Relaxed structures: Cmcm CaAg(001) on F-43m BAs(111)A

5 cells of CaAg(001) on 12 of BAs(111)A, with [510] along [2-1-1]; the film is strained by +3.9% and +1.9% in the plane and −3.1% along its normal. The learned potential PET-MAD placed the film on the substrate, for up to three pairs of terminations. DFT then relaxed up to 6 Å on each side of the interface, with the rest of the substrate held and the rest of the film rigid, and the same atoms of each slab alone.

The interface (25 Ag, 96 As, 96 B and 25 Ca atoms), relaxed in r2SCAN+rVV10:
242
Lattice="10.1409 5.8548 0 -10.1409 5.8548 0 0 0 44.8" pbc="T T F"
As -1.716 1.001 6.658
As -3.377 3.866 6.659
As 3.383 3.866 6.659
As -8.412 6.844 6.658
As -1.651 6.844 6.658
As 5.11 6.844 6.658
As -5.096 6.856 6.658
As 1.665 6.856 6.658
As 0.003 9.721 6.659
B -3.379 1.95 7.648
B -6.759 7.805 7.648
B 0.002 7.805 7.648
B 0.006 1.071 7.829
B -9.21 5.318 7.832
B -4.308 5.317 7.83
B -2.45 5.318 7.832
B 2.452 5.317 7.83
B 4.311 5.318 7.832
B -3.374 6.926 7.829
B 3.386 6.926 7.829
B -0.928 11.172 7.83
As 0.001 1.909 9.718
As 3.379 1.951 9.692
As -8.487 4.903 9.718
As -5.032 4.901 9.718
As -1.727 4.903 9.718
As 1.728 4.901 9.718
As 5.034 4.903 9.718
As 8.489 4.901 9.718
As -3.379 7.764 9.718
As -0.001 7.806 9.692
As 3.381 7.764 9.718
As 6.76 7.806 9.692
B -1.696 2.924 10.376
B 1.695 2.923 10.377
B 5.065 2.924 10.376
B -6.761 5.858 10.376
B 0 5.858 10.376
B 6.76 5.858 10.376
B -1.685 8.778 10.377
B 1.685 8.778 10.376
B 5.075 8.778 10.377
B 0 0 10.531
B -3.38 5.855 10.531
B 3.38 5.855 10.531
As 0 0 12.492
As -5.07 2.927 12.492
As -1.69 2.927 12.492
As 1.69 2.927 12.492
As 5.07 2.927 12.492
As -6.761 5.855 12.492
As -3.38 5.855 12.492
As 0 5.855 12.492
As 3.38 5.855 12.492
As 6.761 5.855 12.492
As -1.69 8.782 12.492
As 1.69 8.782 12.492
B -1.69 0.976 13.182
B 1.69 0.976 13.182
B -6.761 3.903 13.182
B -3.38 3.903 13.182
B 0 3.903 13.182
B 3.38 3.903 13.182
B 6.761 3.903 13.182
B -5.07 6.831 13.182
B -1.69 6.831 13.182
B 1.69 6.831 13.182
B 5.07 6.831 13.182
B 0 9.758 13.182
As -1.69 0.976 15.252
As 1.69 0.976 15.252
As -6.761 3.903 15.252
As -3.38 3.903 15.252
As 0 3.903 15.252
As 3.38 3.903 15.252
As 6.761 3.903 15.252
As -5.07 6.831 15.252
As -1.69 6.831 15.252
As 1.69 6.831 15.252
As 5.07 6.831 15.252
As 0 9.758 15.252
B -3.38 1.952 15.942
B 0 1.952 15.942
B 3.38 1.952 15.942
B -8.451 4.879 15.942
B -5.07 4.879 15.942
B -1.69 4.879 15.942
B 1.69 4.879 15.942
B 5.07 4.879 15.942
B 8.451 4.879 15.942
B -3.38 7.806 15.942
B 0 7.806 15.942
B 3.38 7.806 15.942
As -3.38 1.952 18.012
As 0 1.952 18.012
As 3.38 1.952 18.012
As -8.451 4.879 18.012
As -5.07 4.879 18.012
As -1.69 4.879 18.012
As 1.69 4.879 18.012
As 5.07 4.879 18.012
As 8.451 4.879 18.012
As -3.38 7.806 18.012
As 0 7.806 18.012
As 3.38 7.806 18.012
B 0 0 18.702
B -5.07 2.927 18.702
B -1.69 2.927 18.702
B 1.69 2.927 18.702
B 5.07 2.927 18.702
B -6.761 5.855 18.702
B -3.38 5.855 18.702
B 0 5.855 18.702
B 3.38 5.855 18.702
B 6.761 5.855 18.702
B -1.69 8.782 18.702
B 1.69 8.782 18.702
As 0 0 20.772
As -5.07 2.927 20.772
As -1.69 2.927 20.772
As 1.69 2.927 20.772
As 5.07 2.927 20.772
As -6.761 5.855 20.772
As -3.38 5.855 20.772
As 0 5.855 20.772
As 3.38 5.855 20.772
As 6.761 5.855 20.772
As -1.69 8.782 20.772
As 1.69 8.782 20.772
B -1.69 0.976 21.462
B 1.69 0.976 21.462
B -6.761 3.903 21.462
B -3.38 3.903 21.462
B 0 3.903 21.462
B 3.38 3.903 21.462
B 6.761 3.903 21.462
B -5.07 6.831 21.462
B -1.69 6.831 21.462
B 1.69 6.831 21.462
B 5.07 6.831 21.462
B 0 9.758 21.462
As 1.666 0.975 23.536
As -3.382 3.894 23.527
As 3.368 3.912 23.514
As 6.77 3.91 23.531
As -5.081 6.835 23.518
As -1.689 6.826 23.527
As 1.686 6.84 23.537
As 5.065 6.83 23.539
As -0.01 9.757 23.548
As 3.366 9.76 23.525
As -1.684 0.971 23.565
As -0.007 3.899 23.557
B 3.355 1.96 24.146
B -5.085 4.868 24.168
B -1.702 4.875 24.224
B 1.688 4.896 24.215
B 5.067 4.863 24.174
B -3.378 7.816 24.172
B -0.006 7.806 24.212
B 3.377 7.816 24.215
B 6.76 7.796 24.207
B 1.682 10.734 24.221
B -0.006 1.953 24.293
B -1.688 10.731 24.276
As 3.32 1.981 26.211
As -5.095 4.898 26.228
As -3.394 7.811 26.237
As -1.721 4.881 26.312
As 1.676 4.903 26.302
As 5.055 4.857 26.269
As -0.016 7.801 26.298
As 3.385 7.84 26.336
As 6.736 7.797 26.29
As 1.673 10.739 26.315
As -0.021 1.979 26.438
As -1.703 10.712 26.422
B -6.766 5.928 26.843
B -5.124 8.734 26.822
B -3.441 5.882 26.924
B 3.444 5.87 26.907
B -5.048 2.951 26.993
B 6.678 5.838 27.024
B -0.044 5.87 27.021
B -1.698 8.727 27.034
B 1.661 8.782 27.038
B -1.776 2.95 27.068
B 1.704 2.987 27.067
B -10.112 5.846 27.143
Ca -6.75 4.347 28.844
Ca 1.832 6.529 28.787
Ca 6.398 3.704 28.866
Ag 4.967 6.544 28.905
Ag -5.989 7.444 28.855
Ag -3.868 3.367 29.032
As -3.768 6.033 28.958
Ca 8.071 6.904 28.977
Ag -1.478 7.453 29.063
As 2.073 3.257 29.151
Ca -0.717 4.333 29.152
Ag 0.687 9.052 29.189
As -9.738 5.706 29.254
Ca 1.14 1.49 31.343
Ca 3.24 4.75 31.328
Ag 6.244 5.58 31.413
Ag 0.1 6.855 31.372
Ag -2.159 3.003 31.471
Ca 4.911 8.357 31.548
Ca -1.093 9.819 31.458
Ag 2.089 9.96 31.544
Ca -3.052 6.121 31.616
Ag -5.794 7.754 31.552
Ag 2.695 2.771 33.752
Ag -3.39 3.942 33.752
Ca -0.151 4.458 33.753
Ca -6.235 5.629 33.753
Ag 4.723 6.284 33.752
Ca 7.962 6.8 33.753
Ag -1.362 7.455 33.752
Ca 1.878 7.971 33.753
Ca -4.207 9.142 33.753
Ag 0.667 10.968 33.752
Ca 0.98 1.435 35.995
Ag -1.867 3.092 36.001
Ca 3.008 4.948 35.995
Ag 6.246 5.434 36.001
Ca -3.077 6.119 35.995
Ag 0.162 6.605 36.001
Ag -5.923 7.776 36.001
Ca 5.036 8.461 35.995
Ca -1.048 9.632 35.995
Ag 2.19 10.118 36.001
Ag 2.629 2.831 38.168
Ag -3.456 4.002 38.168
Ca -0.226 4.482 38.16
Ca -6.311 5.653 38.16
Ag 4.657 6.344 38.168
Ca 7.887 6.824 38.16
Ag -1.428 7.515 38.168
Ca 1.802 7.995 38.16
Ca -4.282 9.166 38.16
Ag 0.6 11.027 38.168

The strained slab of Cmcm CaAg(001) alone (25 Ag and 25 Ca atoms), relaxed in r2SCAN+rVV10:
50
Lattice="10.1409 5.8548 0 -10.1409 5.8548 0 0 0 22.4" pbc="T T F"
Ag 2.495 2.819 6.778
Ca 5.71 3.303 6.774
Ag -3.589 3.99 6.778
Ca -0.374 4.473 6.774
Ca -6.459 5.644 6.774
Ag 4.524 6.332 6.778
Ca 7.739 6.816 6.774
Ag -1.561 7.503 6.778
Ca 1.654 7.986 6.774
Ag 0.467 11.016 6.778
Ag -2.022 3.08 8.931
Ag 6.09 5.422 8.931
Ag 0.006 6.593 8.931
Ag -6.079 7.764 8.931
Ag 2.034 10.106 8.931
Ca 0.844 1.427 8.967
Ca 2.872 4.94 8.967
Ca -3.212 6.111 8.967
Ca 4.9 8.453 8.967
Ca -1.184 9.624 8.967
Ag 2.549 2.763 11.2
Ag -3.535 3.934 11.2
Ca -0.296 4.45 11.201
Ca -6.381 5.621 11.201
Ag 4.577 6.276 11.2
Ca 7.816 6.792 11.201
Ag -1.507 7.447 11.2
Ca 1.732 7.963 11.201
Ca -4.353 9.134 11.201
Ag 0.521 10.96 11.2
Ca 0.834 1.427 13.443
Ag -2.012 3.084 13.45
Ca 2.862 4.94 13.443
Ag 6.101 5.426 13.45
Ca -3.222 6.111 13.443
Ag 0.016 6.597 13.45
Ag -6.069 7.768 13.45
Ca 4.89 8.453 13.443
Ca -1.194 9.624 13.443
Ag 2.044 10.11 13.45
Ag 2.483 2.823 15.617
Ca 5.713 3.303 15.608
Ag -3.601 3.994 15.617
Ca -0.372 4.474 15.608
Ca -6.456 5.645 15.608
Ag 4.511 6.336 15.617
Ca 7.741 6.816 15.608
Ag -1.573 7.507 15.617
Ca 1.656 7.987 15.608
Ag 0.455 11.02 15.617

The interface (25 Ag, 96 As, 96 B and 25 Ca atoms), relaxed in r2SCAN+rVV10:
242
Lattice="10.1409 5.8548 0 -10.1409 5.8548 0 0 0 44.8" pbc="T T F"
B -0.001 1.955 6.685
B -3.381 7.81 6.685
B 3.38 7.81 6.685
As -3.376 3.907 7.153
As 3.384 3.907 7.153
As 0.004 9.762 7.153
As -1.651 0.999 7.434
As 1.657 1.001 7.439
As 0.003 3.866 7.441
As -5.031 6.854 7.434
As -1.723 6.856 7.439
As 1.73 6.854 7.434
As 5.038 6.856 7.439
As -3.378 9.721 7.441
As 3.383 9.721 7.441
B -3.377 2.045 8.036
B 3.383 2.045 8.036
B -4.987 4.835 8.035
B -1.767 4.835 8.036
B 1.773 4.835 8.035
B 4.994 4.835 8.036
B 0.003 7.9 8.036
B -1.607 10.69 8.035
B 1.613 10.69 8.036
B 0.006 1.957 8.438
B -3.374 7.812 8.438
B 3.386 7.812 8.438
As -3.377 1.963 10.167
As 3.384 1.963 10.167
As -5.061 4.877 10.167
As -1.695 4.878 10.168
As 1.699 4.877 10.167
As 5.066 4.878 10.168
As 0.004 7.818 10.167
As -1.681 10.732 10.167
As 1.685 10.733 10.168
As 0.002 1.953 10.377
As -3.379 7.808 10.377
As 3.382 7.808 10.377
B -5.045 2.942 10.914
B -1.713 2.944 10.915
B 1.716 2.942 10.914
B 5.047 2.944 10.915
B -3.379 5.826 10.915
B 3.382 5.826 10.915
B -6.759 5.855 10.869
B 0.001 5.855 10.869
B 6.762 5.855 10.869
B -1.664 8.797 10.914
B 1.667 8.799 10.915
B 0.002 11.681 10.915
As 0 0 12.972
As -5.07 2.927 12.972
As -1.69 2.927 12.972
As 1.69 2.927 12.972
As 5.07 2.927 12.972
As -6.761 5.855 12.972
As -3.38 5.855 12.972
As 0 5.855 12.972
As 3.38 5.855 12.972
As 6.761 5.855 12.972
As -1.69 8.782 12.972
As 1.69 8.782 12.972
B -1.69 0.976 13.662
B 1.69 0.976 13.662
B -6.761 3.903 13.662
B -3.38 3.903 13.662
B 0 3.903 13.662
B 3.38 3.903 13.662
B 6.761 3.903 13.662
B -5.07 6.831 13.662
B -1.69 6.831 13.662
B 1.69 6.831 13.662
B 5.07 6.831 13.662
B 0 9.758 13.662
As -1.69 0.976 15.732
As 1.69 0.976 15.732
As -6.761 3.903 15.732
As -3.38 3.903 15.732
As 0 3.903 15.732
As 3.38 3.903 15.732
As 6.761 3.903 15.732
As -5.07 6.831 15.732
As -1.69 6.831 15.732
As 1.69 6.831 15.732
As 5.07 6.831 15.732
As 0 9.758 15.732
B -3.38 1.952 16.422
B 0 1.952 16.422
B 3.38 1.952 16.422
B -8.451 4.879 16.422
B -5.07 4.879 16.422
B -1.69 4.879 16.422
B 1.69 4.879 16.422
B 5.07 4.879 16.422
B 8.451 4.879 16.422
B -3.38 7.806 16.422
B 0 7.806 16.422
B 3.38 7.806 16.422
As -3.38 1.952 18.492
As 0 1.952 18.492
As 3.38 1.952 18.492
As -8.451 4.879 18.492
As -5.07 4.879 18.492
As -1.69 4.879 18.492
As 1.69 4.879 18.492
As 5.07 4.879 18.492
As 8.451 4.879 18.492
As -3.38 7.806 18.492
As 0 7.806 18.492
As 3.38 7.806 18.492
B 0 0 19.182
B -5.07 2.927 19.182
B -1.69 2.927 19.182
B 1.69 2.927 19.182
B 5.07 2.927 19.182
B -6.761 5.855 19.182
B -3.38 5.855 19.182
B 0 5.855 19.182
B 3.38 5.855 19.182
B 6.761 5.855 19.182
B -1.69 8.782 19.182
B 1.69 8.782 19.182
As 0 0 21.252
As -5.07 2.927 21.252
As -1.69 2.927 21.252
As 1.69 2.927 21.252
As 5.07 2.927 21.252
As -6.761 5.855 21.252
As -3.38 5.855 21.252
As 0 5.855 21.252
As 3.38 5.855 21.252
As 6.761 5.855 21.252
As -1.69 8.782 21.252
As 1.69 8.782 21.252
B -1.69 0.976 21.942
B 1.69 0.976 21.942
B -6.761 3.903 21.942
B -3.38 3.903 21.942
B 0 3.903 21.942
B 3.38 3.903 21.942
B 6.761 3.903 21.942
B -5.07 6.831 21.942
B -1.69 6.831 21.942
B 1.69 6.831 21.942
B 5.07 6.831 21.942
B 0 9.758 21.942
As -1.701 0.986 24.012
As 1.683 0.976 24.002
As -6.753 3.902 24.004
As -3.381 3.903 24.039
As -0.002 3.903 24.046
As 3.381 3.909 23.993
As -5.063 6.826 24.011
As -1.689 6.83 24.037
As 1.672 6.847 23.997
As 5.072 6.821 24.015
As -3.375 9.745 24.001
As 0.009 9.765 24.016
B 3.376 1.955 24.63
B -0.002 1.937 24.718
B -8.428 4.887 24.703
B -5.07 4.882 24.728
B 1.707 4.907 24.672
B 5.076 4.857 24.695
B 8.452 4.891 24.654
B -3.38 7.799 24.728
B -0.009 7.827 24.73
B 3.37 7.796 24.654
B 6.746 7.804 24.731
B -1.7 4.886 24.762
As 8.465 4.924 26.697
As 3.319 7.748 26.7
As -6.744 7.809 26.707
As -5.131 4.848 26.81
As 5.088 4.787 26.751
As -8.4 4.916 26.764
As 1.75 4.946 26.767
As -3.381 7.814 26.811
As 0.013 7.848 26.849
As 6.731 7.77 26.847
As 0.002 1.855 26.853
As -1.682 4.877 26.856
B 1.661 2.982 27.05
B 4.941 8.726 27.444
B -1.718 8.898 27.439
B -1.684 2.916 27.473
B 6.758 5.793 27.461
B -6.748 5.915 27.529
B 0.027 5.865 27.466
B -5.091 8.736 27.53
B 1.74 8.819 27.458
Ca 4.296 6.18 29.041
Ca 0.126 10.622 29.053
Ag 7.197 4.342 29.235
Ag -5.108 6.754 29.209
Ca -1.81 7.01 29.214
Ag 3.197 9.062 29.25
Ca -3.637 3.832 29.251
Ag 0.988 5.405 29.443
Ag -0.911 2.154 29.451
Ca 2.39 2.361 29.494
Ca 7.493 6.484 31.442
Ca 1.44 7.694 31.427
Ca -4.625 8.879 31.424
Ag 0.531 1.028 31.512
Ag 2.664 4.72 31.509
Ca -6.676 5.284 31.457
Ag -3.54 5.901 31.488
Ag 4.67 8.18 31.494
Ag -1.452 9.304 31.486
Ca -0.588 4.151 31.631
Ag -0.895 1.965 33.763
Ca 2.344 2.481 33.765
Ca -3.74 3.652 33.765
Ag 7.218 4.307 33.763
Ag 1.133 5.478 33.763
Ca 4.372 5.994 33.765
Ag -4.951 6.649 33.763
Ca -1.712 7.165 33.765
Ag 3.162 8.991 33.763
Ca 0.316 10.678 33.765
Ag 0.628 1.115 36.013
Ca -0.582 4.142 36.006
Ag 2.656 4.628 36.013
Ca -6.666 5.313 36.006
Ag -3.428 5.799 36.013
Ca 7.531 6.484 36.006
Ca 1.446 7.655 36.006
Ag 4.685 8.141 36.013
Ca -4.638 8.826 36.006
Ag -1.4 9.312 36.013
Ag -0.961 2.025 38.18
Ca 2.269 2.505 38.171
Ca -3.816 3.676 38.171
Ag 7.152 4.367 38.18
Ag 1.067 5.538 38.18
Ca 4.297 6.018 38.171
Ag -5.017 6.709 38.18
Ca -1.788 7.189 38.171
Ag 3.095 9.051 38.18
Ca 0.241 10.702 38.171
